Relaxed structures from a DFT study of an O vacancy near the interface of Al2O3 on As-terminated In0.5Ga0.5As(001)

They can include metastable forms and reference structures, such as a clean host or a free molecule. Learned potentials proposed many of the starting structures, and made any amorphous part.

A reaction's end (Al58As56Ga24H5In24O80, charge +1), relaxed in r2SCAN:
247
Lattice="11.849 0 0 0 11.7451 0 -0.5169 -0.4714 31.2563" pbc="T T T"
As 0.896 0.72 0.184
As 7.964 2.094 0.241
As 4.195 4.711 0.283
As 8.034 7.784 0.268
H 5.312 5.727 0.467
As 10.743 4.999 0.611
As 0.833 6.696 0.583
As 3.392 9.321 0.55
As 9.57 9.714 0.638
In 0.025 2.739 1.568
In 5.713 8.781 1.57
Ga 2.622 11.45 1.575
Ga 8.516 0.042 1.742
In 5.717 2.959 1.73
Ga 8.911 6.053 1.906
Ga 2.712 5.745 1.975
In 11.651 8.689 1.974
As 4.09 1.299 3.001
As 10.092 1.428 3.1
As 7.396 4.437 3.134
As 4.206 7.252 3.242
As 7.232 10.216 3.199
As 1.426 4.155 3.303
As 1.402 10.189 3.34
As 10.102 7.331 3.559
Ga 8.71 2.864 4.599
In 11.591 -0.062 4.693
In 5.645 -0.048 4.656
Ga 2.851 2.736 4.677
In 5.739 5.754 4.726
Ga 2.802 8.686 4.719
In 11.711 5.673 4.791
Ga 8.622 8.808 4.795
As 7.324 1.396 6.079
As 1.429 1.335 6.15
As 4.17 4.226 6.157
As 10.029 4.257 6.181
As 1.445 7.214 6.177
As 7.288 7.269 6.194
As 4.133 10.187 6.171
As 10.037 10.227 6.206
Ga 8.667 -0.051 7.612
In 11.681 2.809 7.626
Ga 2.794 5.722 7.604
Ga 8.677 5.784 7.622
In 11.657 8.692 7.625
Ga 2.763 11.619 7.646
In 5.766 2.801 7.654
In 5.712 8.732 7.68
As 4.149 1.332 9.109
As 10.06 1.358 9.077
As 1.417 4.298 9.081
As 7.329 4.319 9.103
As 4.125 7.192 9.075
As 10.045 7.232 9.095
As 1.407 10.152 9.105
As 7.339 10.216 9.097
Ga 2.783 2.828 10.539
Ga 8.721 2.845 10.524
Ga 2.762 8.635 10.544
In 5.754 -0.108 10.617
In 11.649 -0.114 10.556
In 11.626 5.729 10.553
In 5.699 5.757 10.586
Ga 8.692 8.735 10.564
As 1.386 1.399 11.988
As 7.371 1.43 12.022
As 10.076 4.229 12.048
As 1.364 7.189 12.009
As 7.306 7.248 12.007
As 4.178 10.062 11.987
As 4.124 4.262 12.065
As 10.079 10.181 12.051
Ga 2.788 -0.148 13.293
Ga 8.658 5.732 13.399
Ga 8.761 -0.001 13.478
Ga 2.671 5.693 13.484
In -0.188 8.668 13.514
In -0.166 2.805 13.596
In 5.796 2.86 13.556
In 5.75 8.657 13.596
As 4.138 1.254 14.77
As 1.432 10.26 14.818
As 4.005 7.137 14.937
As 9.971 7.151 14.876
As 7.418 10.285 14.885
As 7.32 4.44 15.048
As 10.13 1.351 15.137
As 1.391 4.26 15.133
Ga 8.792 8.798 16.311
Ga 2.845 8.871 16.287
In 5.624 -0.19 16.35
Ga 2.787 2.531 16.386
Ga 8.698 2.94 16.442
In 11.531 5.789 16.475
In -0.089 -0.224 16.607
In 5.512 5.727 16.565
As 0.758 7.976 17.503
As 6.586 7.982 17.487
H 8.419 0.336 17.718
As 7.314 1.376 17.734
As 4.573 3.509 17.73
As 2.132 0.584 17.759
As 10.65 9.471 17.931
As 4.687 9.623 17.877
As 9.987 4.496 18.224
H 1.085 7.682 18.956
Al 2.995 3.92 19.395
O 9.588 -0.27 19.723
O 1.393 4.64 19.709
Al -0.17 3.704 19.812
O 6.89 5.871 19.78
O -0.009 1.917 19.928
Al 8.642 5.692 19.949
Al 6.928 7.827 19.864
Al 1.585 1.033 20.053
Al 7.433 1.739 20.152
O 6.936 9.589 20.187
O 4.476 0.348 20.332
O 8.767 7.467 20.384
Al 10.389 1.027 20.463
O 9.113 2.304 20.498
O 3.809 5.156 20.506
Al 8.309 10.66 20.505
Al 5.591 10.8 20.543
O 2.724 2.487 20.618
O 6.069 2.794 20.689
Al 4.468 1.964 20.759
Al 5.473 5.718 20.808
O 7.092 0.158 20.9
Al 2.128 5.827 20.977
O 5.451 7.487 21.024
O 1.176 -0.146 21.268
O 2.622 7.492 21.422
O 0.363 6.367 21.531
O 11.142 3.808 21.551
O 8.746 4.962 21.596
Al 9.821 8.237 21.636
O -0.323 8.862 21.842
Al 4.166 8.3 21.926
O 9.123 9.865 21.869
Al 9.323 3.313 21.966
O 4.728 10.024 21.992
O 10.53 0.694 22.243
Al 0.618 10.383 22.32
Al 6.157 3.343 22.434
O 1.974 4.764 22.449
O 6.224 5.145 22.365
Al 1.036 7.781 22.408
O 4.385 2.678 22.486
Al 0.185 4.956 22.547
O 7.774 2.575 22.613
Al 2.7 3.22 22.778
Al 7.898 5.908 22.899
O 9.272 7.17 22.984
O 1.882 9.341 22.999
Al 9.755 10.842 23.197
Al 11.403 1.819 23.317
O 1.204 2.472 23.343
Al 4.85 11.027 23.527
O 10.049 2.923 23.639
O 5.904 0.771 23.686
O 4.124 7.786 23.682
O 11.438 10.723 23.811
O 8.494 0.035 23.968
Al 7.487 1.485 23.967
O 3.543 0.547 24.083
O 11.091 5.182 24.089
O 7.089 7.102 24.22
O 6.082 3.162 24.281
H 11.05 6.141 24.289
Al 4.637 1.967 24.411
O 8.225 4.848 24.372
Al 2.762 8.796 24.405
O 6.16 10.033 24.358
O 9.072 9.454 24.527
O 3.207 3.355 24.617
Al 8.804 7.738 24.618
Al 5.402 7.219 24.781
Al 9.797 4.182 24.852
O 3.83 10.068 24.857
Al 7.742 10.48 24.944
O -0.08 1.419 25.029
Al 6.61 4.615 25.103
O 5.095 5.519 25.229
Al 1.486 2.44 25.256
Al -0.107 -0.279 25.385
Al 1.149 6.847 25.365
Al 3.061 -0.205 25.682
O 7.907 1.64 25.767
Al 3.575 4.667 25.821
O 1.777 8.464 25.792
O 9.649 6.968 25.908
Al 5.375 9.899 26.007
O 1.4 10.84 25.974
O 2.588 6.06 26.08
O 4.97 1.891 26.219
O 2.481 1.364 26.27
O 0.992 3.667 26.347
O 5.293 8.125 26.315
O 9.845 3.387 26.401
O 10.319 -0.052 26.458
Al 9.549 1.578 26.543
O 7.118 10.34 26.581
Al 6.564 2.281 26.744
O 6.8 4.052 26.731
O 4.416 11.116 26.896
O 0.364 6.702 27.008
Al 1.092 9.51 27.217
Al 10.625 7.451 27.275
O 11.12 9.179 27.298
O 3.711 3.86 27.408
Al 3.522 2.076 27.526
Al 2.103 6.652 27.817
Al 10.622 10.772 28.001
Al 1.046 3.672 28.083
Al 5.232 7.6 28.061
Al 9.664 3.617 28.211
O 9.427 1.851 28.317
Al 7.636 10.078 28.264
O 6.949 2.032 28.413
Al 6.784 4.747 28.35
O 3.905 6.495 28.422
O 6.601 6.491 28.367
O 1.997 8.447 28.368
O 8.195 8.494 28.368
O 0.469 11.067 28.371
O 1.866 2.126 28.631
O 11.264 4.128 28.741
O 9.05 11.089 28.731
Al 4.761 11.269 28.652
O 8.47 4.77 28.792
O 1.894 5.102 28.761
O 4.789 9.17 28.777
O 4.479 1.366 28.886
O 10.121 6.774 28.867
Al 3.728 4.793 29.02
O 6.541 11.24 29.025
Al 8.271 6.927 29.099
Al 8.045 0.815 29.214
O 3.006 11.049 29.188
Al 1.557 0.437 29.319
O 5.479 4.053 29.291
Al 3.127 9.277 29.505
Al 5.727 2.312 29.719
Al 11.021 5.552 29.813
H 9.508 9.407 30.468

A reaction's end (Al58As56Ga24H5In24O80, charge +1), relaxed in HSE06:
247
Lattice="11.849 0 0 0 11.7451 0 -0.5169 -0.4714 31.2563" pbc="T T T"
As 0.881 0.69 0.222
As 7.946 2.068 0.243
As 4.223 4.716 0.228
As 10.633 4.773 0.309
As 0.641 6.466 0.319
As 8.079 7.76 0.283
H 5.341 5.714 0.48
As 3.386 9.255 0.595
As 9.598 9.681 0.652
In 11.782 2.738 1.555
In 5.706 8.712 1.595
Ga 2.602 11.395 1.599
In 5.678 2.919 1.719
Ga 8.51 -0.012 1.756
Ga 2.59 5.712 1.811
Ga 9.008 5.875 1.81
In 11.709 8.514 1.821
As 4.075 1.25 2.997
As 10.078 1.367 3.106
As 7.383 4.38 3.099
As 1.401 4.12 3.25
As 4.144 7.152 3.177
As 7.225 10.154 3.194
As 1.351 10.068 3.288
As 10.127 7.239 3.463
Ga 2.82 2.705 4.645
Ga 8.684 2.811 4.583
In 5.636 11.643 4.644
In 5.705 5.692 4.674
Ga 2.787 8.61 4.68
Ga 8.643 8.713 4.739
In 11.576 11.587 4.657
In 11.707 5.622 4.76
As 1.4 1.276 6.109
As 7.304 1.343 6.074
As 4.155 4.178 6.141
As 7.269 7.205 6.145
As 4.112 10.129 6.141
As 10.022 4.212 6.156
As 1.428 7.16 6.166
As 10.024 10.15 6.184
Ga 8.656 -0.111 7.593
In 5.749 2.758 7.639
In 11.668 2.758 7.596
Ga 2.783 5.679 7.595
Ga 8.664 5.737 7.596
In 11.651 8.641 7.615
In 5.709 8.683 7.64
Ga 2.748 11.576 7.619
As 4.135 1.292 9.098
As 10.052 1.313 9.062
As 1.395 4.251 9.069
As 7.31 4.279 9.091
As 4.123 7.161 9.064
As 10.032 7.19 9.085
As 1.39 10.116 9.095
As 7.317 10.167 9.085
In 11.644 -0.143 10.549
Ga 2.772 2.796 10.533
Ga 8.711 2.809 10.512
In 11.619 5.697 10.544
Ga 2.759 8.611 10.538
In 5.743 -0.143 10.602
In 5.693 5.727 10.575
Ga 8.683 8.699 10.557
As 1.373 1.375 11.994
As 7.351 1.401 12.019
As 10.069 4.202 12.045
As 1.353 7.165 12.01
As 7.287 7.223 12.01
As 4.17 10.045 11.996
As 10.073 10.156 12.048
As 4.12 4.238 12.064
Ga 2.786 -0.155 13.31
Ga 8.651 5.712 13.398
Ga 8.752 -0.022 13.475
Ga 2.67 5.675 13.491
In -0.188 8.657 13.515
In -0.169 2.793 13.597
In 5.788 2.839 13.557
In 5.738 8.638 13.599
As 4.131 1.257 14.806
As 1.424 10.254 14.837
As 9.968 7.139 14.874
As 7.398 10.273 14.89
As 4.003 7.121 14.96
As 10.131 1.34 15.14
As 1.376 4.254 15.149
As 7.311 4.423 15.061
Ga 8.783 8.788 16.299
Ga 2.843 8.869 16.302
In 5.623 -0.195 16.367
Ga 2.763 2.533 16.421
Ga 8.705 2.93 16.451
In 11.526 5.8 16.486
In -0.092 -0.22 16.618
In 5.523 5.723 16.585
As 0.729 7.996 17.509
As 6.575 7.99 17.505
H 8.433 0.333 17.738
As 2.116 0.594 17.807
As 7.328 1.373 17.759
As 4.557 3.508 17.788
As 10.627 9.483 17.916
As 4.687 9.619 17.885
As 10.015 4.53 18.273
H 1.04 7.689 18.96
Al 3.008 4.009 19.451
O 9.628 -0.181 19.76
O 1.42 4.728 19.808
O 6.912 5.918 19.818
Al -0.158 3.822 19.933
Al 6.95 7.878 19.885
O 0.008 2.037 20.016
Al 8.662 5.739 19.972
Al 1.57 1.11 20.09
Al 7.491 1.783 20.172
O 6.967 9.651 20.181
O 4.528 0.406 20.321
O 8.789 7.516 20.408
Al 10.416 1.111 20.517
O 9.149 2.391 20.546
Al 8.349 10.715 20.504
O 3.845 5.202 20.581
Al 5.638 10.864 20.572
Al 4.526 2.029 20.716
O 2.748 2.559 20.703
O 6.134 2.842 20.706
O 7.137 0.207 20.927
Al 5.512 5.767 20.86
Al 2.165 5.876 21.083
O 5.496 7.535 21.067
O 1.127 -0.051 21.302
O 2.661 7.586 21.355
O 8.762 5.001 21.615
O 11.189 3.925 21.689
O 0.423 6.425 21.695
Al 9.851 8.291 21.65
O -0.294 8.939 21.826
Al 4.195 8.354 21.942
O 9.149 9.92 21.876
Al 9.346 3.372 22.04
O 4.753 10.072 21.99
O 10.508 0.799 22.301
Al 1.131 7.94 22.304
O 6.261 5.164 22.408
Al 0.612 10.473 22.364
O 4.444 2.685 22.493
Al 6.199 3.36 22.455
O 2.05 4.822 22.553
O 7.813 2.597 22.671
Al 2.739 3.222 22.672
Al 0.259 5.033 22.753
Al 7.937 5.947 22.908
O 9.328 7.194 22.984
O 1.898 9.464 23.022
Al 9.73 10.904 23.22
Al 11.431 1.925 23.322
O 1.258 2.508 23.309
Al 4.812 11.01 23.553
O 5.908 0.765 23.733
O 10.096 3.041 23.71
O 4.118 7.768 23.66
O 11.398 10.771 23.83
H 1.449 7.32 23.852
O 8.463 0.051 24.024
Al 7.478 1.515 24.023
O 3.548 0.524 24.107
O 7.113 7.132 24.187
O 6.118 3.173 24.31
Al 4.654 1.951 24.411
O 8.307 4.918 24.4
O 6.119 10.027 24.372
O -0.342 5.143 24.492
Al 2.625 8.633 24.455
O 9.058 9.479 24.517
O 3.233 3.303 24.621
Al 8.841 7.757 24.599
Al 5.42 7.232 24.724
Al 9.904 4.301 24.936
O 3.763 9.985 24.852
Al 7.704 10.465 24.941
O 0.025 1.453 24.989
Al 6.674 4.644 25.092
Al 1.595 2.391 25.184
O 5.131 5.531 25.218
Al -0.117 -0.219 25.39
Al 3.033 -0.277 25.667
O 7.92 1.697 25.813
Al 3.663 4.63 25.78
O 2.422 5.845 25.84
Al 0.735 5.341 25.931
O 1.356 10.784 25.932
O 9.596 7.06 25.966
Al 5.319 9.855 25.993
O 1.982 8.379 26.084
O 4.985 1.91 26.228
O 2.487 1.32 26.272
O 5.279 8.09 26.282
O 0.99 3.63 26.374
O 10.379 0.126 26.516
O 9.847 3.499 26.5
Al 9.524 1.722 26.646
O 7.118 10.215 26.583
O 6.789 4.108 26.738
Al 6.567 2.336 26.766
O 4.403 11.093 26.892
O 0.45 6.418 27.324
Al 2.21 7.079 27.308
O 11.09 9.283 27.31
Al 1.081 9.563 27.275
O 3.61 3.821 27.38
Al 10.077 7.828 27.439
Al 3.573 2.012 27.508
Al 5.181 7.585 28.016
Al 10.674 10.907 28.025
O 3.79 6.485 28.14
Al 1.108 3.473 28.2
Al 7.719 10.007 28.236
Al 6.727 4.848 28.332
O 8.501 8.418 28.265
O 9.405 1.922 28.42
O 6.933 2.018 28.422
O 6.58 6.593 28.413
O 0.529 11.091 28.379
Al 9.669 3.702 28.463
O 1.912 8.51 28.484
O 1.925 1.991 28.645
O 11.352 4.09 28.661
O 9.064 11.098 28.703
Al 4.788 11.226 28.652
O 8.401 4.892 28.811
O 10.238 6.737 28.836
O 4.75 9.119 28.764
O 4.516 1.33 28.876
O 1.805 4.935 28.912
Al 3.614 4.825 28.954
O 6.577 11.135 29.002
Al -0.006 5.809 29.057
Al 8.009 0.794 29.234
O 5.424 4.085 29.201
Al 8.397 6.793 29.21
O 3.068 11.027 29.263
Al 1.613 0.369 29.417
Al 3.117 9.26 29.57
Al 5.704 2.353 29.715
H 9.477 9.437 30.473

A reaction's end (Al58As56Ga24H5In24O80, charge +1), relaxed in HSE06:
247
Lattice="11.849 0 0 0 11.7451 0 -0.5169 -0.4714 31.2563" pbc="T T T"
As 0.904 0.726 0.197
As 7.97 2.073 0.251
As 4.225 4.642 0.262
As 10.644 4.79 0.322
As 0.652 6.48 0.311
As 8.055 7.754 0.335
H 5.325 5.671 0.471
As 3.371 9.23 0.455
As 9.587 9.674 0.654
Ga 2.607 11.367 1.534
In 11.804 2.75 1.558
In 5.674 8.729 1.555
In 5.709 2.888 1.75
Ga 8.515 -0.01 1.757
Ga 2.609 5.71 1.812
Ga 9.013 5.871 1.834
In 11.702 8.524 1.824
As 4.078 1.226 2.981
As 10.092 1.373 3.097
As 7.396 4.378 3.112
As 4.149 7.172 3.157
As 7.206 10.16 3.173
As 1.408 4.137 3.253
As 1.376 10.071 3.259
As 10.137 7.244 3.472
Ga 2.839 2.707 4.63
Ga 8.704 2.813 4.591
In 11.604 11.597 4.64
In 5.643 11.652 4.648
In 5.718 5.714 4.665
Ga 2.796 8.622 4.676
Ga 8.643 8.73 4.726
In 11.72 5.635 4.776
As 1.417 1.287 6.099
As 7.317 1.35 6.071
As 4.169 4.191 6.123
As 7.281 7.221 6.139
As 4.124 10.135 6.139
As 10.036 4.218 6.161
As 1.444 7.176 6.167
As 10.04 10.165 6.162
Ga 8.677 -0.1 7.587
In 5.764 2.777 7.632
In 11.688 2.766 7.599
Ga 2.801 5.689 7.591
Ga 8.676 5.75 7.595
In 5.724 8.695 7.643
In 11.66 8.66 7.611
Ga 2.763 11.589 7.617
As 4.151 1.31 9.09
As 10.069 1.323 9.059
As 1.414 4.265 9.065
As 7.324 4.295 9.087
As 4.14 7.169 9.061
As 10.046 7.206 9.079
As 1.403 10.132 9.089
As 7.337 10.181 9.079
Ga 2.792 2.814 10.536
Ga 8.728 2.824 10.509
In 11.637 5.714 10.54
Ga 2.774 8.625 10.532
In 5.763 -0.124 10.596
In 11.662 -0.128 10.553
In 5.711 5.743 10.581
Ga 8.701 8.715 10.559
As 1.392 1.392 11.992
As 7.368 1.418 12.014
As 10.086 4.218 12.037
As 1.368 7.184 12.004
As 7.306 7.24 12.011
As 4.19 10.06 11.982
As 10.092 10.17 12.05
As 4.137 4.257 12.069
Ga 2.81 -0.142 13.303
Ga 8.673 5.728 13.399
Ga 8.772 -0.001 13.474
Ga 2.684 5.701 13.494
In -0.167 8.672 13.524
In -0.151 2.814 13.596
In 5.81 2.857 13.563
In 5.756 8.661 13.597
As 4.149 1.269 14.799
As 1.447 10.277 14.835
As 9.992 7.149 14.878
As 7.419 10.291 14.885
As 4.017 7.156 14.96
As 10.144 1.365 15.136
As 1.39 4.279 15.143
As 7.334 4.444 15.06
Ga 8.804 8.805 16.297
Ga 2.85 8.893 16.319
In 5.662 -0.159 16.364
Ga 2.783 2.56 16.409
Ga 8.734 2.963 16.465
In 11.543 5.813 16.508
In -0.078 -0.194 16.611
In 5.53 5.741 16.575
As 0.744 8.018 17.513
As 6.603 7.994 17.5
H 8.462 0.366 17.751
As 2.124 0.625 17.798
As 7.354 1.405 17.763
As 4.592 3.519 17.754
As 10.644 9.509 17.908
As 4.738 9.647 17.886
As 10.044 4.53 18.29
H 1.058 7.732 18.965
Al 3.038 3.982 19.432
O 9.644 -0.182 19.776
O 1.449 4.691 19.755
O 6.925 5.907 19.817
Al 6.964 7.859 19.884
O 0.013 2.051 20.048
Al -0.135 3.839 19.988
Al 8.678 5.739 19.971
Al 1.56 1.105 20.088
O 7.004 9.629 20.148
Al 7.494 1.787 20.187
O 4.497 0.37 20.337
O 8.802 7.511 20.403
Al 5.627 10.816 20.445
Al 10.428 1.108 20.541
O 9.161 2.395 20.546
Al 8.36 10.709 20.503
O 3.856 5.174 20.569
O 2.759 2.545 20.694
O 6.099 2.811 20.719
Al 4.51 1.982 20.756
O 7.118 0.188 20.873
Al 5.513 5.76 20.853
Al 2.156 5.873 21.024
O 5.494 7.527 21.046
O 1.098 -0.067 21.279
O 2.658 7.571 21.319
O 0.395 6.414 21.49
O 8.775 5.003 21.613
Al 9.867 8.287 21.648
O 11.218 3.933 21.764
O -0.293 8.937 21.815
Al 4.172 8.342 21.924
O 9.146 9.915 21.886
O 4.809 10.048 21.936
Al 9.366 3.381 22.043
O 10.497 0.818 22.328
Al 1.091 7.859 22.345
O 6.258 5.143 22.399
Al 0.63 10.439 22.352
O 4.408 2.639 22.529
Al 6.184 3.342 22.458
O 2.011 4.813 22.509
O 7.817 2.614 22.638
Al 2.71 3.231 22.651
Al 0.251 5.208 22.773
Al 7.935 5.937 22.899
O 9.329 7.189 22.983
O 1.953 9.469 22.987
Al 9.717 10.892 23.24
Al 11.434 1.964 23.321
O 1.312 2.405 23.323
Al 4.963 11.085 23.389
O 5.954 0.82 23.617
O 4.137 7.773 23.641
O 10.055 3.021 23.738
O 11.399 10.775 23.841
O 8.416 0.027 24.016
Al 7.521 1.544 23.998
O 7.099 7.127 24.142
O 3.663 0.307 24.165
O 6.13 3.155 24.308
Al 4.648 1.908 24.406
O 8.301 4.922 24.413
Al 2.504 8.489 24.408
O 5.969 10.06 24.43
O -0.387 5.138 24.526
O 8.98 9.481 24.519
O 3.232 3.319 24.636
Al 8.803 7.758 24.579
Al 5.414 7.215 24.705
Al 7.615 10.46 24.949
O -0.023 1.513 25.03
Al 9.894 4.285 24.953
Al 6.667 4.634 25.085
Al 1.589 2.415 25.189
O 5.123 5.511 25.204
H 0.435 8.058 25.206
O 3.505 9.642 25.319
Al -0.125 -0.18 25.388
O 1.19 8.342 25.743
Al 3.013 11.353 25.718
O 7.951 1.702 25.793
Al 3.666 4.635 25.808
Al 0.751 5.467 25.894
O 9.52 7.098 25.986
O 1.292 10.828 26.044
O 2.488 5.934 26.056
Al 5.197 9.779 26.064
O 2.517 1.305 26.205
O 5.012 1.894 26.201
O 1.052 3.721 26.348
O 5.394 8 26.298
O 10.373 0.105 26.53
O 9.862 3.489 26.531
Al 9.55 1.706 26.632
O 7.068 10.218 26.596
Al 6.59 2.318 26.739
O 6.798 4.09 26.731
O 4.455 11.181 26.889
Al 0.932 9.483 27.228
O 3.693 3.795 27.398
O 0.379 6.35 27.424
O 10.965 9.269 27.397
Al 3.597 1.984 27.458
Al 9.89 7.879 27.469
Al 2.205 6.631 27.777
Al 5.267 7.537 28.019
Al 10.634 10.916 28.06
Al 1.163 3.55 28.162
O 2.05 8.431 28.209
Al 7.642 10.035 28.248
Al 6.794 4.767 28.342
O 3.945 6.418 28.35
O 8.362 8.433 28.322
O 9.442 1.88 28.421
O 6.956 1.998 28.398
O 6.635 6.511 28.446
O 0.488 11.01 28.449
Al 9.709 3.649 28.452
O 1.91 2.012 28.588
Al 4.797 11.279 28.632
O -0.457 4.082 28.706
O 4.813 9.117 28.668
O 9.022 11.088 28.722
O 1.961 5.033 28.811
O 4.509 1.353 28.882
O 8.443 4.81 28.853
O 10.095 6.777 28.854
Al 3.781 4.722 29.027
O 6.551 11.174 29.048
Al -0.253 5.839 29.098
Al 8.031 0.798 29.241
O 3.064 11.016 29.183
O 5.508 4.034 29.261
Al 8.301 6.786 29.268
Al 1.604 0.365 29.366
Al 3.161 9.243 29.417
Al 5.751 2.299 29.723
H 9.454 9.407 30.469
